Relaxed surfaces of Ag2HgSnTe4 (I-4)

Miller indices refer to the conventional cell with roughly a = 6.5 Å, c = 12.7 Å. A slab's termination, or an adsorbate's site, needn't be the most stable one. Unless it was free, the lattice is the bulk crystal's, which may come from another functional.

A (101) slab (12 Ag, 6 Hg, 6 Sn and 24 Te atoms), relaxed in r2SCAN+rVV10 with the first 26 atoms held:
48
Lattice="6.4599 0 0 0 14.324 0 0 0 31.6971" pbc="T T F"
Hg 0 1.396 11.524
Hg 3.23 8.558 11.524
Te 1.587 6.383 12.269
Te 4.817 13.546 12.269
Ag 3.23 4.249 12.966
Ag 0 11.411 12.966
Te 1.646 2.087 13.715
Te 4.876 9.249 13.715
Ag 0 7.101 14.407
Ag 3.23 14.263 14.407
Te 4.873 4.954 15.097
Te 1.643 12.116 15.097
Sn 0 2.792 15.849
Sn 3.23 9.954 15.849
Te 4.814 0.656 16.547
Te 1.584 7.818 16.547
Hg 3.23 5.645 17.29
Hg 0 12.807 17.29
Te 1.587 3.47 18.035
Te 4.817 10.632 18.035
Ag 3.23 1.335 18.731
Ag 0 8.497 18.731
Te 4.876 6.336 19.48
Te 1.646 13.498 19.48
Ag 0 4.188 20.173
Ag 3.23 11.35 20.173
Te 1.247 5.112 7.712
Te 4.397 12.094 7.751
Ag 6.381 13.64 8.49
Ag 2.895 3.634 9.134
Ag 5.894 10.312 9.187
Te 4.718 7.844 9.262
Te 1.825 0.912 9.383
Sn 0.025 5.833 9.989
Sn 3.181 12.892 10.089
Te 1.555 10.735 10.817
Te 4.91 3.651 10.884
Te 4.869 2.018 20.83
Te 1.766 9.066 20.807
Sn 6.31 14.033 21.546
Sn 3.196 6.775 21.629
Te 5.157 11.634 22.283
Hg 2.678 2.464 22.412
Te 1.368 4.896 22.51
Hg 6.309 8.624 22.593
Ag 2.931 12.97 22.742
Te 1.312 0.463 23.804
Te 4.4 7.494 24.013

A (213) slab (10 Ag, 5 Hg, 5 Sn and 20 Te atoms), relaxed in r2SCAN+rVV10 with the first 14 atoms held:
40
Lattice="7.8567 0 0 2.6558 14.1986 0 0 0 26.0214" pbc="T T F"
Sn 5.201 7.844 11.05
Te 7.823 12.537 11.357
Hg 9.129 10.049 11.648
Te 1.226 0.49 11.983
Ag 5.201 12.253 12.245
Te 5.169 2.667 12.528
Ag 6.473 0.259 12.843
Te 1.275 4.92 13.113
Sn 2.545 2.463 13.441
Te 5.167 7.156 13.748
Hg 6.473 4.667 14.039
Te 9.083 9.308 14.374
Ag 2.545 6.872 14.637
Te 5.169 11.485 14.92
Te 6.775 11.91 6.878
Te 2.807 13.66 7.807
Te 4.092 1.77 8.399
Ag 4.612 11.694 8.508
Ag 7.098 9.919 8.573
Sn 8.046 13.537 8.728
Te 7.878 3.939 8.899
Hg 1.365 1.583 9.263
Te 4.044 6.053 9.317
Ag 5.372 3.686 9.931
Te 7.865 7.955 10.19
Ag 1.643 5.485 10.448
Te 3.931 10.318 10.726
Ag 6.492 8.991 15.372
Te 9.2 13.789 15.543
Hg 6.463 13.68 15.823
Sn 2.528 11.27 15.896
Te 2.621 1.934 16.226
Ag 7.778 1.81 16.463
Te 6.585 4.191 16.823
Ag 3.927 4.202 17.025
Te 2.354 6.316 17.359
Hg 3.988 8.454 18.095
Te 6.696 8.638 18.091
Te 2.433 10.732 18.532
Sn 7.693 6.044 18.772

A (123) slab (10 Ag, 5 Hg, 5 Sn and 20 Te atoms), relaxed in r2SCAN+rVV10 with the first 15 atoms held:
40
Lattice="7.8567 0 0 -2.6558 14.1986 0 0 0 26.0869" pbc="T T F"
Te -0.078 6.639 11.08
Ag 2.545 1.946 11.385
Te 3.816 4.399 11.713
Ag 3.818 13.94 11.983
Te -0.077 2.149 12.295
Sn -0.111 11.736 12.58
Te 1.208 14.175 12.842
Hg 3.818 9.531 13.178
Te 5.122 12.02 13.471
Ag -0.111 7.327 13.776
Te 1.16 9.781 14.104
Ag 3.818 5.123 14.374
Te 5.124 7.531 14.686
Sn -0.111 2.918 14.972
Te 1.208 5.358 15.234
Sn 5.222 1.077 7.188
Te 2.865 5.74 7.492
Te 6.309 3.633 7.914
Ag 1.151 3.718 7.86
Te 2.678 1.556 8.613
Hg -1.485 13.552 9.031
Te 3.649 13.509 9.246
Ag 2.501 11.101 9.624
Te -0.212 11.14 9.825
Sn 2.54 6.314 10.113
Ag -1.423 8.742 10.156
Te 3.762 8.842 10.417
Hg 6.454 4.061 10.651
Te 5.036 2.863 15.561
Hg 3.52 0.071 15.672
Ag 4.94 12.841 16.15
Te 1.068 1.055 16.639
Ag 1.033 10.718 16.741
Ag 5.287 4.992 17.086
Sn 4.996 8.678 17.25
Te 2.492 12.954 17.377
Hg 0.731 6.851 17.522
Te -1.537 11.018 17.736
Te 2.421 8.86 18.329
Te 6.157 6.724 18.885

A (110) slab (6 Ag, 3 Hg, 3 Sn and 12 Te atoms), relaxed in r2SCAN+rVV10 with the first 8 atoms held:
24
Lattice="7.8567 0 0 -2.5451 7.433 0 0 0 25.863" pbc="T T F"
Ag 0 0 11.81
Sn 2.656 3.716 11.81
Te 2.69 6.501 11.768
Te 0.032 2.782 11.851
Hg 3.928 0 14.094
Te 3.975 2.825 14.095
Ag -1.273 3.716 14.094
Te -1.275 6.474 14.092
Te 2.703 6.391 6.854
Te -0.196 2.784 7.135
Ag 2.153 3.936 7.932
Sn 7.208 0.284 8.232
Ag 4.398 0.024 9.273
Te 4.047 2.813 9.566
Hg -1.151 3.963 9.561
Te -0.958 6.749 9.57
Te 0.139 2.822 16.292
Sn -0.003 0.032 16.381
Te 2.716 6.413 16.365
Ag 2.89 3.537 16.603
Ag 3.618 0.545 17.876
Hg 6.028 3.739 18.011
Te -1.22 6.544 18.578
Te 3.741 2.919 19.117
